Relaxed surfaces of Sc6IrO12 (R-3)

Miller indices refer to the conventional cell with roughly a = 9.3 Å, c = 8.8 Å. A slab's termination, or an adsorbate's site, needn't be the most stable one. Unless it was free, the lattice is the bulk crystal's, which may come from another functional.

A (0001) slab (4 Ir, 48 O and 24 Sc atoms, net moment 12 μB), relaxed in r2SCAN:
76
Lattice="9.2341 0 0 4.6171 7.997 0 0 0 25.6844" pbc="T T F"
O 1.644 0.351 7.534
O 8.108 1.248 7.534
O 4.099 6.398 7.534
O 10.358 3.889 7.936
O 7.423 5.079 7.936
O 9.921 7.026 7.936
Ir 0 0 8.385
Sc 8.452 3.332 8.367
Sc 11.356 5.654 8.367
Sc 7.894 7.008 8.367
Sc 5.991 0.819 8.754
Sc 2.331 2.399 8.754
Sc 5.529 4.778 8.754
O 3.837 0.993 8.964
O 6.456 2.827 8.964
O 3.558 4.178 8.964
O 9.745 1.613 9.5
O 5.759 6.748 9.5
O 12.199 7.632 9.5
O 8.556 3.844 10.411
O 10.861 5.488 10.411
O 8.285 6.662 10.411
O 5.727 1.051 10.82
O 2.664 2.512 10.82
O 5.46 4.434 10.82
Sc 3.732 0.731 11.101
Sc 6.735 2.867 11.101
Sc 3.384 4.399 11.101
Ir 9.234 5.331 11.465
Sc 10.012 2.007 11.605
Sc 5.966 6.32 11.605
Sc 11.724 7.667 11.605
O 1.871 0.253 11.916
O 8.079 1.494 11.916
O 3.9 6.25 11.916
O 10.159 4.024 12.492
O 7.64 5.184 12.492
O 9.904 6.786 12.492
O 3.948 1.211 13.193
O 6.211 2.813 13.193
O 3.692 3.973 13.193
O 9.951 1.747 13.768
O 5.772 6.503 13.768
O 11.98 7.744 13.768
Sc 2.127 0.33 14.079
Sc 7.885 1.677 14.079
Sc 3.84 5.99 14.079
Ir 4.617 2.666 14.22
Sc 10.467 3.598 14.584
Sc 7.116 5.13 14.584
Sc 10.119 7.266 14.584
O 8.391 3.563 14.865
O 11.188 5.485 14.865
O 8.124 6.946 14.865
O 5.567 1.335 15.274
O 2.99 2.509 15.274
O 5.295 4.153 15.274
O 1.652 0.365 16.184
O 8.092 1.249 16.184
O 4.107 6.384 16.184
O 10.293 3.819 16.721
O 7.395 5.17 16.721
O 10.014 7.004 16.721
Sc 8.322 3.219 16.93
Sc 11.52 5.598 16.93
Sc 7.861 7.178 16.93
Ir 0 0 17.299
Sc 5.957 0.989 17.318
Sc 2.495 2.343 17.318
Sc 5.399 4.665 17.318
O 3.93 0.971 17.748
O 6.428 2.918 17.748
O 3.493 4.108 17.748
O 9.752 1.599 18.15
O 5.743 6.749 18.15
O 12.207 7.646 18.15

A (21-31) slab (4 Ir, 48 O and 24 Sc atoms, net moment 8 μB), relaxed in r2SCAN:
76
Lattice="6.072 0 0 2.8484 12.3763 0 0 0 27.2118" pbc="T T F"
O 5.453 4.188 7.771
O 5.047 8.778 8.493
O 1.911 0.063 8.667
O 2.016 7.131 8.742
O 5.299 1.662 8.841
O 1.789 3.176 8.952
Sc 5.547 10.609 9.236
Sc 3.24 1.566 9.258
Ir 6.028 3.499 9.256
Sc 2.725 5.284 9.532
Sc 6.214 7.305 9.487
Sc 3.306 8.42 9.529
Sc 2.921 12.336 9.551
O 4.108 3.718 9.886
O 6.736 5.24 9.94
O 4.296 6.744 10.024
O 6.991 11.919 9.957
O 3.778 10.421 10.174
O 6.823 9.159 10.326
O 2.962 1.656 11.21
O 6.204 3.058 11.191
O 0.124 0.18 11.529
O 2.776 5.296 11.549
O 2.812 8.304 11.712
O 6.382 7.001 11.786
Sc 3.921 3.462 11.94
Sc 4.163 0.11 12.038
Sc 4.198 6.674 12.125
Sc 6.951 4.874 12.194
Ir 7.075 8.759 12.189
Sc 3.745 10.678 12.281
Sc 1.239 1.588 12.436
O 7.701 10.531 12.571
O 5.245 9.191 12.653
O 5.188 12.119 12.842
O 4.995 4.898 12.906
O 2.086 3.313 13.095
O 4.789 1.915 13.166
O 7.355 8.42 14.045
O 3.986 7.021 14.117
O 7.149 5.436 14.305
O 3.733 10.592 14.37
O 0.827 1.143 14.559
O 7.291 12.179 14.641
Sc 4.833 8.746 14.776
Sc 5.175 12.032 14.931
Ir 5.069 1.575 15.022
Sc 5.193 5.461 15.018
Sc 1.874 3.661 15.086
Sc 7.981 10.225 15.174
Sc 2.151 6.873 15.272
O 5.762 3.334 15.425
O 3.26 2.031 15.5
O 3.296 5.038 15.662
O 5.948 10.155 15.683
O 5.94 7.277 16.021
O 3.11 8.678 16.001
O 5.321 1.176 16.886
O 5.142 12.29 17.038
O 1.776 3.59 17.188
O 5.408 5.095 17.271
O 1.964 6.617 17.325
O 8.001 10.792 17.255
Sc 2.766 1.914 17.683
Sc 5.93 3.029 17.725
Sc 3.347 5.051 17.68
Sc 6 10.375 17.661
Ir 6.116 6.836 17.956
Sc 2.832 8.769 17.954
Sc 3.374 12.102 17.975
O 4.283 7.158 18.26
O 6.845 8.672 18.37
O 4.056 3.204 18.469
O 4.161 10.271 18.545
O 1.025 1.556 18.719
O 6.691 6.147 19.441

A (10-11) slab (2 Ir, 24 O and 12 Sc atoms, net moment 6 μB), relaxed in r2SCAN:
38
Lattice="6.072 0 0 -0.9495 5.9973 0 0 0 25.7496" pbc="T T F"
O 5.211 2.844 7.473
O 2.702 1.318 7.564
Sc 0.832 2.095 7.871
O -0.432 5.925 8.175
Sc 1.625 5.589 8.471
O 2.007 3.638 8.676
Sc 3.853 2.504 8.785
O 4.189 0.368 9.524
O 0.314 1.848 9.867
Ir 5.042 5.956 9.982
O 4.739 4.105 10.142
O 0.866 5.556 10.436
Sc 1.307 3.43 10.815
O 3.009 2.332 10.914
O 5.434 0.137 11.801
Sc 3.267 0.513 11.831
Sc 4.183 3.602 12.19
O 0.128 3.066 12.428
O 2.35 4.462 12.378
O 4.045 1.819 13.322
O 1.823 0.423 13.371
Sc -0.01 1.283 13.56
Sc 0.906 4.373 13.919
O 4.811 4.749 13.949
O 1.164 2.554 14.835
Sc 2.866 1.456 14.934
O 2.358 5.327 15.314
O 5.506 0.78 15.607
Ir 4.253 4.927 15.767
O 3.859 3.037 15.883
O -0.016 4.518 16.226
Sc 0.321 2.382 16.964
O 2.166 1.247 17.073
Sc 1.599 5.294 17.279
O 3.656 4.958 17.575
Sc 3.341 2.791 17.878
O 1.471 3.568 18.185
O 5.034 2.042 18.277

A (0001) slab (6 Ir, 72 O and 36 Sc atoms, net moment 18 μB), relaxed in r2SCAN with the first 38 atoms held:
114
Lattice="9.2341 0 0 4.6171 7.997 0 0 0 31.4969" pbc="T T F"
O 3.999 1.162 13.262
O 6.228 2.883 13.262
O 3.623 3.953 13.262
O 10.006 1.741 13.755
O 5.738 6.458 13.755
O 11.957 7.795 13.755
Sc 2.148 0.274 14.063
Sc 7.922 1.724 14.063
Sc 3.78 5.999 14.063
Ir 4.617 2.666 14.295
Sc 10.546 3.608 14.528
Sc 7.086 5.057 14.528
Sc 10.071 7.329 14.528
O 8.462 3.59 14.835
O 11.128 5.533 14.835
O 8.113 6.871 14.835
O 5.611 1.379 15.328
O 3.006 2.449 15.328
O 5.235 4.17 15.328
O 1.611 0.217 16.169
O 8.241 1.287 16.169
O 3.999 6.493 16.169
O 10.356 3.792 16.661
O 7.34 5.13 16.661
O 10.006 7.072 16.661
Sc 8.397 3.334 16.969
Sc 11.383 5.606 16.969
Sc 7.922 7.055 16.969
Ir 0 0 17.202
Sc 5.929 0.942 17.434
Sc 2.469 2.391 17.434
Sc 5.454 4.663 17.434
O 3.845 0.925 17.742
O 6.511 2.867 17.742
O 3.496 4.205 17.742
O 9.852 1.504 18.234
O 5.611 6.71 18.234
O 12.24 7.78 18.234
O 1.646 0.348 7.547
O 8.109 1.251 7.547
O 4.096 6.397 7.547
O 10.357 3.873 7.925
O 7.41 5.088 7.925
O 9.935 7.032 7.925
Ir 0 0 8.399
Sc 8.438 3.344 8.352
Sc 11.353 5.636 8.352
Sc 7.911 7.014 8.352
Sc 6 0.832 8.76
Sc 2.338 2.385 8.76
Sc 5.513 4.78 8.76
O 3.853 0.991 8.969
O 6.449 2.841 8.969
O 3.549 4.165 8.969
O 9.758 1.601 9.518
O 5.741 6.743 9.518
O 12.203 7.65 9.518
O 8.542 3.856 10.378
O 10.857 5.469 10.378
O 8.303 6.668 10.378
O 5.741 1.086 10.835
O 2.687 2.483 10.835
O 5.424 4.429 10.835
Sc 3.763 0.711 11.126
Sc 6.736 2.904 11.126
Sc 3.351 4.382 11.126
Ir 9.234 5.331 11.428
Sc 10.041 1.986 11.609
Sc 5.933 6.305 11.609
Sc 11.728 7.703 11.609
O 1.9 0.222 11.93
O 8.092 1.534 11.93
O 3.859 6.241 11.93
O 10.172 4.02 12.442
O 7.629 5.175 12.442
O 9.901 6.799 12.442
O 8.567 3.863 19.055
O 10.839 5.488 19.055
O 8.296 6.643 19.055
O 5.759 1.131 19.567
O 2.717 2.444 19.567
O 5.375 4.422 19.567
Sc 3.81 0.68 19.888
Sc 6.74 2.959 19.888
Sc 3.301 4.358 19.888
Ir 9.234 5.331 20.069
Sc 10.088 1.954 20.371
Sc 5.883 6.281 20.371
Sc 11.732 7.759 20.371
O 1.93 0.183 20.662
O 8.111 1.58 20.662
O 3.81 6.234 20.662
O 10.165 3.995 21.119
O 7.611 5.193 21.119
O 9.926 6.806 21.119
O 4.094 1.065 21.979
O 6.265 3.013 21.979
O 3.493 3.919 21.979
O 9.998 1.675 22.528
O 5.685 6.498 22.528
O 12.019 7.822 22.528
Sc 2.279 0.281 22.737
Sc 7.851 1.833 22.737
Sc 3.721 5.883 22.737
Ir 4.617 2.666 23.098
Sc 10.558 3.648 23.145
Sc 7.115 5.027 23.145
Sc 10.03 7.319 23.145
O 8.533 3.63 23.572
O 11.058 5.574 23.572
O 8.112 6.789 23.572
O 5.742 1.414 23.95
O 2.971 2.317 23.95
O 5.138 4.265 23.95

A (0001) slab (4 Ir, 48 O and 24 Sc atoms, net moment 12 μB), relaxed in r2SCAN+rVV10:
76
Lattice="9.2085 0 0 4.6042 7.9748 0 0 0 25.6586" pbc="T T F"
O 1.643 0.363 7.531
O 8.073 1.241 7.531
O 4.097 6.371 7.531
O 10.328 3.877 7.928
O 7.402 5.066 7.928
O 9.895 7.006 7.928
Ir 0 0 8.383
Sc 8.426 3.319 8.357
Sc 11.329 5.638 8.357
Sc 7.869 6.993 8.357
Sc 5.978 0.819 8.745
Sc 2.325 2.388 8.745
Sc 5.51 4.768 8.745
O 3.832 0.99 8.958
O 6.435 2.823 8.958
O 3.546 4.161 8.958
O 9.709 1.609 9.495
O 5.747 6.737 9.495
O 12.169 7.604 9.495
O 8.541 3.827 10.401
O 10.832 5.483 10.401
O 8.252 6.639 10.401
O 5.714 1.051 10.81
O 2.657 2.501 10.81
O 5.441 4.423 10.81
Sc 3.726 0.724 11.093
Sc 6.718 2.864 11.093
Sc 3.369 4.386 11.093
Ir 9.208 5.317 11.452
Sc 9.984 2.005 11.596
Sc 5.953 6.301 11.596
Sc 11.689 7.643 11.596
O 1.867 0.253 11.906
O 8.056 1.49 11.906
O 3.89 6.232 11.906
O 10.144 4.018 12.478
O 7.616 5.155 12.478
O 9.865 6.776 12.478
O 3.948 1.199 13.181
O 6.196 2.819 13.181
O 3.669 3.957 13.181
O 9.923 1.743 13.752
O 5.757 6.485 13.752
O 11.946 7.722 13.752
Sc 2.124 0.331 14.063
Sc 7.859 1.674 14.063
Sc 3.829 5.97 14.063
Ir 4.604 2.658 14.207
Sc 10.444 3.589 14.565
Sc 7.094 5.11 14.565
Sc 10.087 7.25 14.565
O 8.371 3.551 14.848
O 11.156 5.474 14.848
O 8.098 6.924 14.848
O 5.56 1.335 15.258
O 2.981 2.492 15.258
O 5.272 4.148 15.258
O 1.644 0.371 16.164
O 8.065 1.238 16.164
O 4.103 6.366 16.164
O 10.267 3.814 16.7
O 7.378 5.151 16.7
O 9.981 6.984 16.7
Sc 8.303 3.207 16.914
Sc 11.488 5.587 16.914
Sc 7.835 7.156 16.914
Ir 0 0 17.275
Sc 5.943 0.982 17.301
Sc 2.483 2.337 17.301
Sc 5.386 4.656 17.301
O 3.918 0.969 17.731
O 6.411 2.909 17.731
O 3.484 4.097 17.731
O 9.716 1.604 18.128
O 5.74 6.734 18.128
O 12.17 7.612 18.128

A (21-31) slab (4 Ir, 48 O and 24 Sc atoms, net moment 8 μB), relaxed in r2SCAN+rVV10:
76
Lattice="6.0558 0 0 2.8365 12.3455 0 0 0 27.1859" pbc="T T F"
O 5.426 4.198 7.781
O 5.028 8.752 8.489
O 1.907 0.061 8.659
O 2.008 7.102 8.728
O 5.286 1.656 8.83
O 1.786 3.169 8.943
Sc 5.532 10.58 9.231
Sc 3.231 1.563 9.255
Ir 6.009 3.488 9.253
Sc 2.717 5.263 9.523
Sc 6.194 7.28 9.476
Sc 3.286 8.397 9.524
Sc 2.909 12.301 9.546
O 4.093 3.698 9.885
O 6.715 5.223 9.944
O 4.28 6.721 10.015
O 6.967 11.887 9.958
O 3.763 10.393 10.166
O 6.823 9.131 10.308
O 2.949 1.649 11.207
O 6.186 3.043 11.182
O 0.124 0.173 11.521
O 2.769 5.281 11.542
O 2.811 8.284 11.709
O 6.367 6.977 11.774
Sc 3.907 3.449 11.935
Sc 4.152 0.109 12.035
Sc 4.189 6.655 12.113
Sc 6.933 4.859 12.185
Ir 7.056 8.733 12.175
Sc 3.73 10.646 12.268
Sc 1.229 1.581 12.433
O 5.225 9.161 12.628
O 7.674 10.503 12.568
O 5.168 12.086 12.834
O 4.981 4.88 12.9
O 2.082 3.302 13.086
O 4.792 1.91 13.152
O 7.32 8.393 14.033
O 3.974 7.001 14.1
O 7.13 5.423 14.286
O 3.724 10.562 14.352
O 0.83 1.142 14.558
O 7.274 12.146 14.618
Sc 4.827 8.722 14.753
Sc 5.162 12.002 14.918
Ir 5.056 1.569 15.011
Sc 5.178 5.444 15.001
Sc 1.867 3.647 15.073
Sc 7.96 10.193 15.151
Sc 2.149 6.854 15.251
O 5.745 3.326 15.412
O 3.245 2.019 15.477
O 3.286 5.022 15.644
O 5.931 10.13 15.665
O 5.926 7.26 16.004
O 3.107 8.653 15.979
O 5.288 1.172 16.878
O 5.13 12.256 17.02
O 1.776 3.582 17.171
O 5.397 5.08 17.242
O 7.981 10.762 17.228
O 1.963 6.604 17.301
Sc 5.983 10.347 17.64
Sc 2.77 1.905 17.662
Sc 5.918 3.023 17.71
Sc 3.339 5.04 17.663
Ir 6.102 6.815 17.933
Sc 2.825 8.74 17.931
Sc 3.361 12.069 17.955
O 4.27 7.134 18.243
O 6.826 8.647 18.356
O 4.048 3.201 18.457
O 4.148 10.242 18.527
O 1.028 1.551 18.696
O 6.685 6.105 19.405

A (10-11) slab (2 Ir, 24 O and 12 Sc atoms, net moment 6 μB), relaxed in r2SCAN+rVV10:
38
Lattice="6.0558 0 0 -0.9455 5.9815 0 0 0 25.725" pbc="T T F"
O 5.203 2.856 7.472
O 2.704 1.317 7.559
Sc 0.833 2.092 7.865
O -0.432 5.912 8.166
Sc 1.623 5.573 8.46
O 2.009 3.628 8.676
Sc 3.851 2.498 8.79
O 4.174 0.362 9.525
O 0.304 1.849 9.858
Ir 5.032 5.941 9.976
O 4.742 4.089 10.136
O 0.867 5.548 10.428
Sc 1.3 3.425 10.806
O 3.002 2.328 10.902
O 5.422 0.132 11.794
Sc 3.26 0.513 11.818
Sc 4.175 3.598 12.178
O 0.131 3.056 12.418
O 2.345 4.452 12.368
O 4.034 1.819 13.307
O 1.82 0.423 13.357
Sc -0.01 1.277 13.547
Sc 0.905 4.362 13.907
O 4.798 4.743 13.931
O 1.162 2.547 14.823
Sc 2.865 1.45 14.919
O 2.352 5.309 15.297
O 5.479 0.786 15.589
Ir 4.243 4.915 15.749
O 3.861 3.026 15.867
O -0.009 4.513 16.2
Sc 0.314 2.376 16.935
O 2.156 1.247 17.049
Sc 1.597 5.283 17.265
O 3.651 4.945 17.559
Sc 3.331 2.783 17.86
O 1.461 3.558 18.166
O 5.017 2.019 18.253

A (0001) slab (6 Ir, 72 O and 36 Sc atoms, net moment 18 μB), relaxed in r2SCAN+rVV10 with the first 38 atoms held:
114
Lattice="9.2085 0 0 4.6042 7.9748 0 0 0 31.4575" pbc="T T F"
O 3.998 1.15 13.249
O 6.213 2.888 13.249
O 3.601 3.937 13.249
O 9.976 1.736 13.741
O 5.724 6.442 13.741
O 11.926 7.771 13.741
Sc 2.145 0.278 14.048
Sc 7.895 1.719 14.048
Sc 3.772 5.978 14.048
Ir 4.604 2.658 14.279
Sc 10.522 3.598 14.51
Sc 7.063 5.039 14.51
Sc 10.041 7.313 14.51
O 8.441 3.58 14.817
O 11.096 5.52 14.817
O 8.088 6.849 14.817
O 5.607 1.38 15.309
O 2.995 2.429 15.309
O 5.21 4.166 15.309
O 1.609 0.229 16.148
O 8.205 1.279 16.148
O 3.998 6.467 16.148
O 10.328 3.784 16.64
O 7.321 5.113 16.64
O 9.976 7.053 16.64
Sc 8.376 3.32 16.947
Sc 11.354 5.594 16.947
Sc 7.895 7.035 16.947
Ir 0 0 17.178
Sc 5.917 0.939 17.41
Sc 2.459 2.381 17.41
Sc 5.436 4.655 17.41
O 3.837 0.922 17.717
O 6.491 2.862 17.717
O 3.484 4.191 17.717
O 9.814 1.508 18.209
O 5.607 6.696 18.209
O 12.204 7.745 18.209
O 1.645 0.36 7.543
O 8.075 1.244 7.543
O 4.093 6.371 7.543
O 10.328 3.862 7.917
O 7.389 5.074 7.917
O 9.908 7.013 7.917
Sc 8.414 3.33 8.343
Sc 11.327 5.622 8.343
Sc 7.885 6.998 8.343
Ir 0 0 8.396
Sc 5.986 0.832 8.751
Sc 2.331 2.375 8.751
Sc 5.495 4.768 8.751
O 3.847 0.988 8.964
O 6.429 2.837 8.964
O 3.537 4.149 8.964
O 9.722 1.597 9.512
O 5.731 6.732 9.512
O 12.173 7.621 9.512
O 8.528 3.839 10.369
O 10.828 5.466 10.369
O 8.269 6.645 10.369
O 5.727 1.085 10.826
O 2.68 2.472 10.826
O 5.405 4.417 10.826
Sc 3.756 0.705 11.118
Sc 6.72 2.901 11.118
Sc 3.336 4.369 11.118
Ir 9.208 5.317 11.416
Sc 10.012 1.984 11.6
Sc 5.921 6.287 11.6
Sc 11.693 7.679 11.6
O 1.894 0.224 11.92
O 8.068 1.529 11.92
O 3.851 6.222 11.92
O 10.157 4.013 12.429
O 7.605 5.147 12.429
O 9.863 6.79 12.429
O 8.554 3.843 19.029
O 10.811 5.486 19.029
O 8.26 6.62 19.029
O 5.745 1.129 19.538
O 2.71 2.435 19.538
O 5.358 4.411 19.538
Sc 3.801 0.674 19.858
Sc 6.724 2.954 19.858
Sc 3.288 4.346 19.858
Ir 9.208 5.317 20.041
Sc 10.056 1.954 20.339
Sc 5.872 6.264 20.339
Sc 11.697 7.732 20.339
O 1.924 0.186 20.631
O 8.085 1.573 20.631
O 3.803 6.216 20.631
O 10.148 3.988 21.089
O 7.588 5.167 21.089
O 9.889 6.794 21.089
O 4.091 1.061 21.945
O 6.244 3.012 21.945
O 3.478 3.901 21.945
O 9.966 1.67 22.494
O 5.672 6.484 22.494
O 11.988 7.796 22.494
Sc 2.273 0.284 22.707
Sc 7.826 1.827 22.707
Sc 3.713 5.865 22.707
Ir 4.604 2.658 23.061
Sc 10.532 3.635 23.115
Sc 7.09 5.011 23.115
Sc 10.003 7.303 23.115
O 8.509 3.62 23.54
O 11.028 5.559 23.54
O 8.089 6.771 23.54
O 5.738 1.414 23.915
O 2.96 2.299 23.915
O 5.115 4.262 23.915
